Relaxed crystal structures

LiBeSi (P4/nmm), relaxed in PBE:
{"group": "P4/nmm", "origin": 2, "cell": {"a": 3.452, "c": 6.802}, "sites": [["Li", "2c", 0.25, 0.25, 0.6283], ["Be", "2a", 0.75, 0.25, 0], ["Si", "2c", 0.25, 0.25, 0.2262]]}

ScBeSi (P-6m2), relaxed in PBE:
{"group": "P-6m2", "cell": {"a": 3.764, "c": 3.692}, "sites": [["Sc", "1a", 0, 0, 0], ["Be", "1d", "1/3", "2/3", 0.5], ["Si", "1f", "2/3", "1/3", 0.5]]}

YBeSi (P63/mmc), relaxed in PBE:
{"group": "P6_3/mmc", "cell": {"a": 3.872, "c": 8.065}, "sites": [["Y", "2a", 0, 0, 0], ["Be", "2c", "1/3", "2/3", 0.25], ["Si", "2d", "1/3", "2/3", 0.75]]}

NbBeSi (P-6m2), relaxed in PBE:
{"group": "P-6m2", "cell": {"a": 3.689, "c": 3.319}, "sites": [["Nb", "1a", 0, 0, 0], ["Be", "1d", "1/3", "2/3", 0.5], ["Si", "1f", "2/3", "1/3", 0.5]]}

LaBeSi (P63/mmc), relaxed in PBE:
{"group": "P6_3/mmc", "cell": {"a": 3.998, "c": 8.823}, "sites": [["La", "2a", 0, 0, 0], ["Be", "2c", "1/3", "2/3", 0.25], ["Si", "2d", "1/3", "2/3", 0.75]]}
